Relaxed structures from a DFT study of these cases:
- isopropoxodimethylaluminium adsorbed on a full inhibitor layer of aniline (bound by aniline + OH* → C6H6N* + H2O; 4.5 per nm²) on amorphous Al2O3 with 7.2 OH per nm²
- the reaction O-H* + AlMe2(OiPr) → O-AlMe(OiPr)* + CH4 (AlMe2(OiPr) = isopropoxodimethylaluminium) at a full inhibitor layer of aniline (bound by aniline + OH* → C6H6N* + H2O; 4.5 per nm²) on amorphous Al2O3 with 7.2 OH per nm²
- the reaction [C6H6N]* + AlMe2(OiPr) → Me* + [C6H6N]AlMe(OiPr) (AlMe2(OiPr) = isopropoxodimethylaluminium) at a full inhibitor layer of aniline (bound by aniline + OH* → C6H6N* + H2O; 4.5 per nm²) on amorphous Al2O3 with 7.2 OH per nm²
- the reaction O-H* + AlMe2(OiPr) → O-AlMe2* + iPrOH (AlMe2(OiPr) = isopropoxodimethylaluminium) at a full inhibitor layer of aniline (bound by aniline + OH* → C6H6N* + H2O; 4.5 per nm²) on amorphous Al2O3 with 7.2 OH per nm²
- isopropoxodimethylaluminium adsorbed on a full inhibitor layer of aniline (bound by aniline + OH* → C6H6N* + H2O; 4.5 per nm²), less one molecule per cell, on amorphous Al2O3 with 7.2 OH per nm²
- the reaction O-H* + AlMe2(OiPr) → O-AlMe(OiPr)* + CH4 (AlMe2(OiPr) = isopropoxodimethylaluminium) at a full inhibitor layer of aniline (bound by aniline + OH* → C6H6N* + H2O; 4.5 per nm²), less one molecule per cell, on amorphous Al2O3 with 7.2 OH per nm²
- the reaction O-H* + AlMe2(OiPr) → O-AlMe2* + iPrOH (AlMe2(OiPr) = isopropoxodimethylaluminium) at a full inhibitor layer of aniline (bound by aniline + OH* → C6H6N* + H2O; 4.5 per nm²), less one molecule per cell, on amorphous Al2O3 with 7.2 OH per nm²
- the reaction [C6H5N]H* + AlMe2(OiPr) → [C6H5N]AlMe(OiPr)* + CH4 (AlMe2(OiPr) = isopropoxodimethylaluminium) at a full inhibitor layer of aniline (bound by aniline + OH* → C6H6N* + H2O; 4.5 per nm²), less one molecule per cell, on amorphous Al2O3 with 7.2 OH per nm²

They can include metastable forms and reference structures, such as a clean host or a free molecule. Learned potentials proposed many of the starting structures, and made any amorphous part.

A slab (Al37C35H52N5O57), relaxed in r2SCAN+rVV10 with the first 52 atoms held:
186
Lattice="10.3634 0 0 -0.0736 10.699 0 0 0 32.5" pbc="T T F"
H 0.559 4.656 6
H 9.607 0.713 6.199
H 5.632 10.403 6.731
O 0.467 5.129 6.829
O 9.748 10.666 6.761
H 9.216 6.821 7.071
O 5.081 10.394 7.52
H 5.85 3.325 7.611
H 1.074 0.032 7.696
O 8.667 6.339 7.703
O 9.895 2.857 7.856
O 7.309 9.059 7.923
O 7.394 1.112 8.008
O 5.21 2.731 8.013
O 2.407 3.369 8.13
Al 9.449 4.684 8.081
Al 1.776 5.05 8.104
O 2.843 6.349 8.106
Al 8.641 10.293 8.097
O 1.708 0.529 8.281
Al 1.059 2.227 8.485
Al 5.694 1.061 8.626
O 7.882 4.029 8.639
O 9.609 8.793 8.656
Al 8.473 2.212 8.85
Al 5.698 9.097 8.78
Al 8.071 7.672 8.858
O 3.776 9.044 9.201
Al 3.864 3.176 9.336
O 0.419 4.942 9.326
O 9.387 0.712 9.424
Al 3.141 7.388 9.432
O 4.031 1.361 9.509
O 6.329 7.542 9.528
Al 2.936 10.63 9.5
O 5.972 10.427 9.972
Al 6.879 4.149 10.114
O 0.801 2.328 10.245
O 5.134 4.168 10.174
Al 10.305 8.272 10.16
O 1.593 7.613 10.329
O 9.011 7.104 10.36
O 7.605 2.534 10.503
O 2.728 4.054 10.619
Al 0.226 0.58 10.739
O 4.096 6.629 10.674
Al 0.954 4.024 10.781
O 1.936 10.629 10.955
O 7.274 5.504 11.122
Al 5.875 6.843 11.183
O 9.971 9.604 11.252
Al 4.009 4.947 11.604
Al 5.869 10.111 11.639
Al 8.896 5.932 11.708
O 10.071 4.553 11.954
Al 7.999 1.803 12.088
Al 1.992 7.284 12.081
O 9.72 1.305 12.213
O 6.37 8.456 12.213
O 4.384 10.551 12.509
O 6.876 0.528 12.588
O 2.493 5.663 12.569
O 5.242 5.957 12.615
O 0.282 7.429 12.659
Al 2.545 10.396 12.688
O 4.461 3.586 12.786
Al 10.093 9.128 12.903
O 7.572 3.112 13.146
O 2.745 8.541 13.068
O 2.313 1.415 13.333
O 8.638 5.928 13.512
O 0.875 10.234 13.534
Al 0.351 1.211 13.739
Al 5.986 3.375 13.739
Al 3.508 2.536 13.814
Al 9.742 4.343 13.821
Al 7.093 8.56 13.899
Al 5.405 0.231 14.036
O 8.842 8.579 13.986
Al 2.287 5.404 14.299
Al 5.162 6.177 14.314
O 0.256 2.883 14.351
O 5.089 1.919 14.484
O 0.584 5.518 14.535
Al 9.969 7.036 14.46
O 2.611 3.727 14.81
O 6.519 7.167 14.79
O 6.677 10.036 14.849
H 1.652 3.354 14.861
O 6.033 4.725 14.901
O 3.522 6.577 14.879
Al 2.873 8.338 14.946
O 3.981 9.926 14.915
O 9.403 0.872 15.002
Al 7.655 5.587 15.078
O 1.022 8.037 15.162
O 8.667 4.136 15.304
Al 9.298 2.542 15.807
Al 8.108 0.03 15.885
H 6.81 2.096 15.885
H 4.042 9.938 15.891
N 8.868 6.729 16.076
H 0.941 8.096 16.125
H 1.927 1.348 16.211
H 8.374 7.596 16.272
N 7.533 1.769 16.523
N 2.941 8.604 16.839
H 1.045 6.078 16.913
H 5.02 6.903 17.036
H 5.192 2.894 17.08
H 2.316 9.349 17.142
H 9.512 9.051 17.229
C 1.953 1.411 17.297
N 10.28 2.753 17.328
C 9.311 6.253 17.366
C 8.578 9.6 17.38
H 3.839 0.402 17.452
C 0.278 5.989 17.67
C 7.057 2.127 17.826
H 7.83 8.892 17.753
C 3.021 0.862 17.994
C 0.938 2.113 17.98
C 5.806 2.731 17.961
H 9.797 3.366 17.976
C 4.452 7.033 17.951
C 3.361 7.918 17.967
H 7.309 6.301 18.123
H 8.779 10.269 18.221
C 8.346 6.085 18.359
H 8.814 1.486 18.892
C 0.635 5.576 18.95
C 7.83 1.926 18.974
H 5.65 5.647 19.057
C 4.827 6.348 19.1
C 5.323 3.095 19.211
H 1.675 5.368 19.166
C 2.702 8.107 19.196
H 1.858 8.785 19.236
H 4.335 3.53 19.288
C 3.1 0.922 19.38
C 1.037 2.17 19.386
C 8.699 5.679 19.637
H 3.94 0.492 19.907
H 0.264 2.705 19.927
C 10.035 5.429 19.938
C 2.09 1.583 20.069
C 7.352 2.323 20.218
H 9.669 8.593 20.184
C 6.095 2.901 20.348
C 4.15 6.525 20.301
C 3.088 7.424 20.335
H 0.353 10.018 20.29
H 7.931 5.552 20.392
H 10.322 5.117 20.935
C 10.102 9.323 20.872
H 7.973 2.189 21.099
H 2.138 1.654 21.151
H 4.448 5.978 21.187
H 6.788 9.134 21.195
H 5.717 3.173 21.326
H 2.542 7.585 21.259
H 0.418 8.781 21.538
H 4.555 9.103 21.462
N 7.049 9.886 21.822
Al 8.783 10.317 21.875
H 0.193 3.025 22.045
C 4.654 9.926 22.161
C 5.929 10.437 22.435
H 2.554 10.047 22.521
C 3.528 10.464 22.763
O 9.24 0.904 22.908
H 0.933 0.894 23.066
C 0.178 2.896 23.127
C 6.109 0.81 23.334
C 0.062 1.423 23.48
H 1.094 3.329 23.537
H 9.684 3.442 23.528
H 7.088 1.216 23.56
C 3.712 0.828 23.653
C 4.975 1.341 23.929
H 2.834 1.246 24.129
H 5.082 2.166 24.624
C 0.018 1.204 24.983
H 10.328 0.14 25.218
H 9.497 1.692 25.398
H 0.902 1.62 25.47

A slab (Al36C25H36N4O56), relaxed in r2SCAN+rVV10 with the first 52 atoms held:
157
Lattice="10.3634 0 0 -0.0736 10.699 0 0 0 32.5" pbc="T T F"
H 0.559 4.656 6
H 9.607 0.713 6.199
H 5.632 10.403 6.731
O 0.467 5.129 6.829
O 9.748 10.666 6.761
H 9.216 6.821 7.071
O 5.081 10.394 7.52
H 5.85 3.325 7.611
H 1.074 0.032 7.696
O 8.667 6.339 7.703
O 9.895 2.857 7.856
O 7.309 9.059 7.923
O 7.394 1.112 8.008
O 5.21 2.731 8.013
O 2.407 3.369 8.13
Al 9.449 4.684 8.081
Al 1.776 5.05 8.104
O 2.843 6.349 8.106
Al 8.641 10.293 8.097
O 1.708 0.529 8.281
Al 1.059 2.227 8.485
Al 5.694 1.061 8.626
O 7.882 4.029 8.639
O 9.609 8.793 8.656
Al 8.473 2.212 8.85
Al 5.698 9.097 8.78
Al 8.071 7.672 8.858
O 3.776 9.044 9.201
Al 3.864 3.176 9.336
O 0.419 4.942 9.326
O 9.387 0.712 9.424
Al 3.141 7.388 9.432
O 4.031 1.361 9.509
O 6.329 7.542 9.528
Al 2.936 10.63 9.5
O 5.972 10.427 9.972
Al 6.879 4.149 10.114
O 0.801 2.328 10.245
O 5.134 4.168 10.174
Al 10.305 8.272 10.16
O 1.593 7.613 10.329
O 9.011 7.104 10.36
O 7.605 2.534 10.503
O 2.728 4.054 10.619
Al 0.226 0.58 10.739
O 4.096 6.629 10.674
Al 0.954 4.024 10.781
O 1.936 10.629 10.955
O 7.274 5.504 11.122
Al 5.875 6.843 11.183
O 9.971 9.604 11.252
Al 4.009 4.947 11.604
Al 5.867 10.109 11.638
Al 8.898 5.929 11.709
O 10.075 4.548 11.959
Al 7.998 1.802 12.089
Al 1.991 7.283 12.08
O 9.723 1.316 12.209
O 6.369 8.456 12.215
O 4.383 10.556 12.502
O 6.874 0.526 12.594
O 2.498 5.668 12.577
O 5.241 5.96 12.618
O 0.278 7.422 12.651
Al 2.546 10.402 12.684
O 4.462 3.583 12.776
Al 10.099 9.123 12.905
O 7.566 3.115 13.138
O 2.742 8.546 13.06
O 2.31 1.423 13.327
O 8.637 5.918 13.512
O 0.874 10.24 13.534
Al 0.351 1.218 13.737
Al 5.982 3.378 13.729
Al 3.508 2.54 13.808
Al 9.748 4.336 13.828
Al 7.094 8.554 13.9
Al 5.418 0.234 14.027
O 8.843 8.57 13.981
Al 2.287 5.417 14.308
Al 5.158 6.185 14.317
O 0.273 2.884 14.382
O 5.089 1.921 14.478
O 0.582 5.515 14.539
Al 9.959 7.028 14.456
H 1.655 3.362 14.846
O 2.618 3.739 14.799
O 6.523 7.162 14.795
O 6.023 4.724 14.896
O 3.521 6.595 14.895
Al 2.862 8.357 14.939
O 3.99 9.925 14.901
O 6.681 10.026 14.853
O 9.375 0.888 14.966
Al 7.65 5.576 15.075
O 1.011 8.035 15.129
O 8.659 4.118 15.298
Al 9.288 2.531 15.818
Al 8.115 0.025 15.875
H 6.797 2.083 15.853
H 4.007 9.977 15.878
H 1.919 1.495 16.125
N 8.868 6.692 16.082
H 0.937 8.145 16.089
H 8.38 7.554 16.316
N 7.496 1.747 16.511
N 2.838 8.696 16.823
H 5.387 3.289 16.985
H 1.093 6.298 16.951
H 9.573 8.953 16.971
H 2.214 9.466 17.061
H 3.974 0.694 17.219
C 1.987 1.499 17.21
H 4.956 7.067 17.158
C 9.341 6.165 17.345
C 8.797 9.64 17.311
N 10.191 2.618 17.398
C 0.325 6.045 17.669
C 3.138 1.024 17.826
C 7.006 2.13 17.796
C 5.892 2.969 17.891
C 0.934 2.046 17.971
H 7.334 5.876 18.041
C 3.282 8.129 18.008
H 8.118 9.079 17.961
H 9.331 10.348 17.953
H 9.653 3.106 18.107
C 4.401 7.282 18.066
C 8.388 5.798 18.294
H 8.492 1.067 18.933
C 0.71 5.592 18.926
C 7.628 1.712 18.976
C 5.403 3.367 19.126
C 3.268 1.004 19.208
H 4.514 3.984 19.17
H 1.765 5.517 19.161
C 2.624 8.421 19.218
H 1.756 9.073 19.193
H 5.701 6.118 19.307
C 4.831 6.762 19.281
C 1.079 2.007 19.374
C 8.767 5.35 19.551
H 4.17 0.626 19.669
C 10.117 5.253 19.873
C 2.216 1.493 19.974
H 0.274 2.405 19.983
C 7.143 2.13 20.209
C 6.033 2.962 20.296
H 8.006 5.07 20.27
C 3.063 7.9 20.421
C 4.17 7.058 20.468
H 0.059 4.91 20.854
H 2.284 1.481 21.057
H 7.642 1.792 21.111
H 5.648 3.269 21.261
H 2.53 8.151 21.332
H 4.52 6.651 21.408

A molecule (AlC10H16NO), relaxed in r2SCAN+rVV10:
29
AlC10H16NO
N 0.337 -1.831 -0.025
C -0.819 -1.51 -0.732
C -1.707 -0.541 -0.246
C -2.849 -0.206 -0.956
C -3.15 -0.837 -2.158
C -2.286 -1.815 -2.638
C -1.135 -2.147 -1.94
H 0.74 -2.7 -0.352
H -1.5 -0.066 0.707
H -3.519 0.547 -0.557
H -4.046 -0.578 -2.707
H -2.506 -2.323 -3.569
H -0.46 -2.902 -2.331
Al 1.307 -0.904 1.169
C 2.717 -1.833 2.113
H 2.817 -2.876 1.807
H 2.531 -1.826 3.19
H 3.684 -1.346 1.965
C 0.911 1.961 -0.571
C 0.546 1.912 0.904
C 1.116 3.092 1.672
O 1.02 0.719 1.495
H 0.537 2.874 -1.037
H 0.479 1.111 -1.103
H 1.998 1.938 -0.685
H -0.55 1.933 0.992
H 0.853 3.02 2.727
H 2.205 3.1 1.589
H 0.729 4.034 1.279

A slab (Al37C29H47N4O58), relaxed in r2SCAN+rVV10 with the first 52 atoms held:
175
Lattice="10.3634 0 0 -0.0736 10.699 0 0 0 32.5" pbc="T T F"
H 0.559 4.656 6
H 9.607 0.713 6.199
H 5.632 10.403 6.731
O 0.467 5.129 6.829
O 9.748 10.666 6.761
H 9.216 6.821 7.071
O 5.081 10.394 7.52
H 5.85 3.325 7.611
H 1.074 0.032 7.696
O 8.667 6.339 7.703
O 9.895 2.857 7.856
O 7.309 9.059 7.923
O 7.394 1.112 8.008
O 5.21 2.731 8.013
O 2.407 3.369 8.13
Al 9.449 4.684 8.081
Al 1.776 5.05 8.104
O 2.843 6.349 8.106
Al 8.641 10.293 8.097
O 1.708 0.529 8.281
Al 1.059 2.227 8.485
Al 5.694 1.061 8.626
O 7.882 4.029 8.639
O 9.609 8.793 8.656
Al 8.473 2.212 8.85
Al 5.698 9.097 8.78
Al 8.071 7.672 8.858
O 3.776 9.044 9.201
Al 3.864 3.176 9.336
O 0.419 4.942 9.326
O 9.387 0.712 9.424
Al 3.141 7.388 9.432
O 4.031 1.361 9.509
O 6.329 7.542 9.528
Al 2.936 10.63 9.5
O 5.972 10.427 9.972
Al 6.879 4.149 10.114
O 0.801 2.328 10.245
O 5.134 4.168 10.174
Al 10.305 8.272 10.16
O 1.593 7.613 10.329
O 9.011 7.104 10.36
O 7.605 2.534 10.503
O 2.728 4.054 10.619
Al 0.226 0.58 10.739
O 4.096 6.629 10.674
Al 0.954 4.024 10.781
O 1.936 10.629 10.955
O 7.274 5.504 11.122
Al 5.875 6.843 11.183
O 9.971 9.604 11.252
Al 4.009 4.947 11.604
Al 5.87 10.112 11.641
Al 8.892 5.92 11.705
O 10.048 4.52 11.942
Al 8.009 1.799 12.087
Al 1.998 7.284 12.079
O 9.732 1.304 12.231
O 6.357 8.451 12.212
O 4.375 10.554 12.501
O 6.872 0.539 12.588
O 2.492 5.664 12.557
O 5.244 5.956 12.618
O 0.279 7.434 12.646
Al 2.535 10.392 12.696
O 4.502 3.571 12.761
Al 10.092 9.134 12.894
O 2.73 8.546 13.074
O 7.625 3.107 13.173
O 2.298 1.417 13.328
O 8.606 5.9 13.503
O 0.865 10.224 13.573
Al 6.015 3.373 13.745
Al 0.349 1.206 13.772
Al 3.517 2.538 13.772
Al 9.672 4.298 13.813
Al 7.084 8.515 13.895
O 8.828 8.588 13.936
Al 5.375 0.22 14.034
Al 2.258 5.423 14.294
Al 5.161 6.154 14.323
O 0.232 2.865 14.445
O 0.543 5.48 14.446
Al 9.957 7.013 14.401
O 5.09 1.917 14.48
H 1.611 3.363 14.745
O 2.587 3.73 14.723
O 6.51 7.149 14.822
O 6.638 9.995 14.825
O 6.045 4.713 14.91
O 3.518 6.571 14.855
O 3.945 9.944 14.911
O 9.364 0.872 15.019
Al 2.873 8.325 14.963
Al 7.662 5.623 15.147
O 1.037 7.937 15.2
O 8.647 4.128 15.345
Al 7.996 10.666 15.809
H 6.704 1.998 15.942
Al 9.211 2.523 15.864
O 8.913 6.733 15.895
H 4.018 9.938 15.89
H 1.028 7.686 16.142
H 1.846 2.175 16.22
H 8.665 7.575 16.332
N 7.433 1.63 16.551
H 0.939 5.355 16.582
H 5.026 6.77 16.918
N 3.043 8.579 16.853
N 8.729 9.424 16.933
H 9.744 9.481 16.907
H 3.887 1.054 16.994
C 1.86 1.703 17.188
H 2.441 9.322 17.201
H 5.277 3.045 17.265
H 7.513 4.715 17.511
C 3.012 1.069 17.632
N 9.975 2.588 17.613
C 1.037 5.474 17.661
H 6.205 9.153 17.735
C 4.436 6.824 17.824
C 6.925 1.809 17.883
H 0.911 6.537 17.897
C 3.416 7.777 17.927
C 0.749 1.821 18.018
H 2.048 5.193 17.968
C 5.783 2.575 18.105
H 9.208 2.282 18.222
C 8.303 8.981 18.194
C 8.09 5.037 18.39
Al 9.973 4.433 18.508
H 8.022 6.127 18.456
C 6.941 8.901 18.495
H 8.434 0.6 18.835
H 5.568 5.294 18.772
C 3.069 0.512 18.901
C 4.753 5.994 18.886
C 7.575 1.243 18.982
H 10.29 8.682 18.954
H 3.974 0.028 19.249
C 2.786 7.902 19.179
C 9.23 8.629 19.181
C 0.797 1.236 19.287
H 7.545 4.638 19.252
H 2.012 8.651 19.3
C 5.29 2.75 19.39
H 4.382 3.322 19.533
C 1.946 0.588 19.717
C 6.523 8.522 19.761
H 10.321 1.355 19.959
H 5.463 8.478 19.977
O 10.31 3.884 20.121
C 4.088 6.097 20.102
C 3.114 7.078 20.244
C 7.102 1.453 20.27
C 8.805 8.229 20.439
C 5.954 2.204 20.482
H 1.97 0.157 20.712
C 7.448 8.182 20.741
H 4.353 5.453 20.932
H 0.667 5.657 20.894
H 7.628 1.003 21.103
C 0.315 4.663 21.227
H 2.597 7.202 21.19
H 9.541 7.951 21.186
H 2.306 3.843 21.271
H 5.571 2.353 21.484
H 8.665 5.358 21.596
H 7.114 7.871 21.724
C 1.466 3.983 21.955
C 9.474 4.867 22.14
H 1.146 2.998 22.307
H 9.11 3.895 22.485
H 1.804 4.568 22.814
H 9.729 5.474 23.013

A slab (Al37C29H47N4O58), relaxed in r2SCAN+rVV10 with the first 52 atoms held:
175
Lattice="10.3634 0 0 -0.0736 10.699 0 0 0 32.5" pbc="T T F"
H 0.559 4.656 6
H 9.607 0.713 6.199
H 5.632 10.403 6.731
O 0.467 5.129 6.829
O 9.748 10.666 6.761
H 9.216 6.821 7.071
O 5.081 10.394 7.52
H 5.85 3.325 7.611
H 1.074 0.032 7.696
O 8.667 6.339 7.703
O 9.895 2.857 7.856
O 7.309 9.059 7.923
O 7.394 1.112 8.008
O 5.21 2.731 8.013
O 2.407 3.369 8.13
Al 9.449 4.684 8.081
Al 1.776 5.05 8.104
O 2.843 6.349 8.106
Al 8.641 10.293 8.097
O 1.708 0.529 8.281
Al 1.059 2.227 8.485
Al 5.694 1.061 8.626
O 7.882 4.029 8.639
O 9.609 8.793 8.656
Al 8.473 2.212 8.85
Al 5.698 9.097 8.78
Al 8.071 7.672 8.858
O 3.776 9.044 9.201
Al 3.864 3.176 9.336
O 0.419 4.942 9.326
O 9.387 0.712 9.424
Al 3.141 7.388 9.432
O 4.031 1.361 9.509
O 6.329 7.542 9.528
Al 2.936 10.63 9.5
O 5.972 10.427 9.972
Al 6.879 4.149 10.114
O 0.801 2.328 10.245
O 5.134 4.168 10.174
Al 10.305 8.272 10.16
O 1.593 7.613 10.329
O 9.011 7.104 10.36
O 7.605 2.534 10.503
O 2.728 4.054 10.619
Al 0.226 0.58 10.739
O 4.096 6.629 10.674
Al 0.954 4.024 10.781
O 1.936 10.629 10.955
O 7.274 5.504 11.122
Al 5.875 6.843 11.183
O 9.971 9.604 11.252
Al 4.009 4.947 11.604
Al 5.871 10.109 11.642
Al 8.888 5.927 11.71
O 10.057 4.539 11.944
Al 8.007 1.797 12.086
Al 1.999 7.287 12.08
O 9.729 1.297 12.228
O 6.362 8.45 12.217
O 4.38 10.553 12.508
O 6.874 0.534 12.588
O 2.487 5.662 12.553
O 5.242 5.958 12.616
O 0.288 7.438 12.658
Al 2.542 10.389 12.692
O 4.497 3.573 12.767
Al 10.096 9.138 12.894
O 2.739 8.543 13.077
O 7.616 3.099 13.171
O 2.313 1.411 13.334
O 8.618 5.917 13.509
O 0.874 10.227 13.56
Al 6.014 3.375 13.746
Al 0.364 1.212 13.758
Al 3.522 2.538 13.786
Al 9.69 4.327 13.81
Al 7.09 8.522 13.906
O 8.834 8.607 13.944
Al 5.39 0.223 14.039
Al 2.266 5.409 14.285
Al 5.165 6.159 14.32
O 0.254 2.884 14.379
Al 9.964 7.028 14.416
O 5.096 1.918 14.488
O 0.559 5.494 14.501
H 1.58 3.342 14.701
O 2.575 3.719 14.734
O 6.503 7.16 14.831
O 6.665 10.015 14.836
O 6.046 4.718 14.904
O 3.518 6.561 14.855
O 3.981 9.922 14.925
O 9.418 0.884 15.043
Al 2.877 8.318 14.966
Al 7.659 5.63 15.181
O 1.035 7.968 15.209
O 8.66 4.139 15.322
Al 8.035 10.67 15.814
Al 9.203 2.538 15.863
O 8.905 6.762 15.89
H 4.1 9.87 15.898
H 6.751 2.025 16.002
H 2.082 1.934 16.243
H 1.006 7.764 16.161
H 8.67 7.598 16.349
N 7.516 1.658 16.568
H 0.526 3.649 16.865
H 0.83 5.752 16.88
N 3.06 8.567 16.854
H 4.754 6.466 17.022
N 8.71 9.429 16.978
H 9.724 9.49 17.028
H 2.504 9.361 17.169
C 1.97 1.648 17.281
H 7.126 4.707 17.259
H 3.874 0.666 17.354
H 5.211 2.731 17.437
N 10.281 3 17.375
H 6.134 9.093 17.576
C 2.976 0.923 17.903
C 7.082 1.795 17.934
C 0.609 5.856 17.948
C 4.194 6.676 17.924
C 0.857 2.089 18.001
C 3.31 7.761 17.963
C 7.674 5.089 18.133
H 0.316 6.897 18.12
C 5.849 2.363 18.236
H 7.582 6.182 18.159
C 8.188 9.073 18.235
C 6.808 8.95 18.419
Al 9.556 4.595 18.5
H 1.538 5.687 18.498
H 8.855 0.902 18.732
C 7.904 1.36 18.965
H 7.092 4.725 18.983
H 5.089 5.054 18.969
C 4.394 5.878 19.041
C 2.871 0.58 19.245
C 2.678 8.025 19.191
H 1.982 8.854 19.249
H 10.108 8.934 19.192
C 0.739 1.716 19.338
C 9.034 8.838 19.323
C 5.448 2.489 19.561
H 3.674 0.041 19.732
C 6.292 8.637 19.668
H 4.482 2.929 19.782
H 5.221 8.546 19.792
C 1.735 0.958 19.945
H 10.281 2.103 19.924
O 9.688 4.149 20.172
C 3.758 6.149 20.245
C 7.504 1.492 20.285
C 2.903 7.244 20.312
C 6.272 2.058 20.591
C 8.513 8.506 20.565
C 7.137 8.414 20.748
H 0.199 5.903 20.826
H 1.635 0.705 20.994
H 8.161 1.148 21.075
H 1.787 4.028 21.138
H 3.935 5.527 21.115
C 10.195 4.938 21.22
H 2.39 7.482 21.238
H 9.188 8.32 21.392
H 5.959 2.164 21.622
H 8.247 5.717 21.719
H 6.727 8.156 21.717
C 1.007 4.227 21.876
C 9.08 5.219 22.218
H 0.675 3.272 22.294
H 8.715 4.276 22.632
H 1.437 4.826 22.683
H 9.426 5.85 23.041

A slab (Al36C24H34N4O57), relaxed in r2SCAN+rVV10 with the first 52 atoms held:
155
Lattice="10.3634 0 0 -0.0736 10.699 0 0 0 30" pbc="T T F"
H 0.559 4.656 6
H 9.607 0.713 6.199
H 5.632 10.403 6.731
O 0.467 5.129 6.829
O 9.748 10.666 6.761
H 9.216 6.821 7.071
O 5.081 10.394 7.52
H 5.85 3.325 7.611
H 1.074 0.032 7.696
O 8.667 6.339 7.703
O 9.895 2.857 7.856
O 7.309 9.059 7.923
O 7.394 1.112 8.008
O 5.21 2.731 8.013
O 2.407 3.369 8.13
Al 9.449 4.684 8.081
Al 1.776 5.05 8.104
O 2.843 6.349 8.106
Al 8.641 10.293 8.097
O 1.708 0.529 8.281
Al 1.059 2.227 8.485
Al 5.694 1.061 8.626
O 7.882 4.029 8.639
O 9.609 8.793 8.656
Al 8.473 2.212 8.85
Al 5.698 9.097 8.78
Al 8.071 7.672 8.858
O 3.776 9.044 9.201
Al 3.864 3.176 9.336
O 0.419 4.942 9.326
O 9.387 0.712 9.424
Al 3.141 7.388 9.432
O 4.031 1.361 9.509
O 6.329 7.542 9.528
Al 2.936 10.63 9.5
O 5.972 10.427 9.972
Al 6.879 4.149 10.114
O 0.801 2.328 10.245
O 5.134 4.168 10.174
Al 10.305 8.272 10.16
O 1.593 7.613 10.329
O 9.011 7.104 10.36
O 7.605 2.534 10.503
O 2.728 4.054 10.619
Al 0.226 0.58 10.739
O 4.096 6.629 10.674
Al 0.954 4.024 10.781
O 1.936 10.629 10.955
O 7.274 5.504 11.122
Al 5.875 6.843 11.183
O 9.971 9.604 11.252
Al 4.009 4.947 11.604
Al 5.861 10.11 11.639
Al 8.899 5.921 11.705
O 10.063 4.531 11.952
Al 8.003 1.804 12.088
Al 1.999 7.282 12.078
O 9.723 1.303 12.223
O 6.358 8.459 12.22
O 4.372 10.563 12.509
O 6.859 0.545 12.582
O 2.491 5.661 12.566
O 5.245 5.959 12.616
O 0.282 7.415 12.642
Al 2.537 10.404 12.678
O 4.48 3.581 12.781
Al 10.104 9.12 12.897
O 2.73 8.555 13.067
O 7.604 3.11 13.168
O 2.313 1.418 13.348
O 8.623 5.898 13.506
O 0.877 10.231 13.539
Al 6.003 3.383 13.746
Al 0.345 1.201 13.758
Al 3.52 2.54 13.81
Al 9.7 4.313 13.832
Al 7.096 8.543 13.907
O 8.839 8.571 13.938
Al 5.42 0.234 14.019
Al 2.263 5.422 14.301
Al 5.162 6.186 14.317
O 0.225 2.862 14.404
Al 9.953 7.01 14.418
O 5.099 1.919 14.486
O 0.559 5.488 14.519
O 2.62 3.743 14.792
O 6.52 7.163 14.815
O 6.692 10.039 14.828
H 1.678 3.368 14.885
O 6.036 4.733 14.905
O 3.517 6.59 14.853
Al 2.855 8.349 14.948
O 4.075 9.847 14.929
O 9.41 0.832 15.029
Al 7.664 5.618 15.113
O 0.996 7.982 15.147
O 8.647 4.135 15.354
Al 9.294 2.527 15.837
Al 8.094 0.008 15.859
H 6.783 2.082 15.917
O 8.893 6.723 15.919
H 4.309 9.778 15.873
H 1.902 1.51 16.04
H 0.898 8.022 16.11
H 8.595 7.561 16.324
N 7.503 1.711 16.534
N 2.918 8.622 16.825
H 4.081 0.91 16.983
C 2.045 1.552 17.115
H 5.773 3.633 17.139
H 3.269 5.97 17.077
N 8.488 9.422 17.073
H 2.726 9.586 17.09
H 9.464 9.345 17.339
N 10.2 2.54 17.43
H 5.925 10.022 17.576
C 3.27 1.179 17.654
C 2.653 6.412 17.848
C 2.429 7.803 17.837
C 1.006 2.037 17.936
C 7.119 2.117 17.85
C 6.216 3.171 18.015
C 7.655 8.818 18.032
H 9.639 2.92 18.185
C 6.314 9.197 18.168
H 2.34 4.542 18.835
H 9.173 7.476 18.76
H 8.371 0.695 18.866
C 2.152 5.611 18.863
C 8.138 7.79 18.855
C 1.697 8.347 18.913
H 1.534 9.422 18.947
C 3.494 1.186 19.026
C 7.674 1.516 18.982
C 5.486 8.569 19.087
H 4.455 8.889 19.178
C 1.241 2.011 19.329
C 5.879 3.621 19.284
H 4.457 0.905 19.432
H 5.175 4.439 19.387
C 7.304 7.165 19.77
C 2.45 1.589 19.856
C 1.431 6.163 19.918
C 1.223 7.539 19.938
C 5.971 7.545 19.891
H 0.451 2.354 19.99
C 7.33 1.972 20.249
C 6.438 3.026 20.409
H 7.701 6.364 20.384
H 5.317 7.056 20.602
H 1.05 5.535 20.713
H 0.674 7.994 20.755
H 2.588 1.591 20.931
H 7.762 1.488 21.117
H 6.173 3.373 21.4
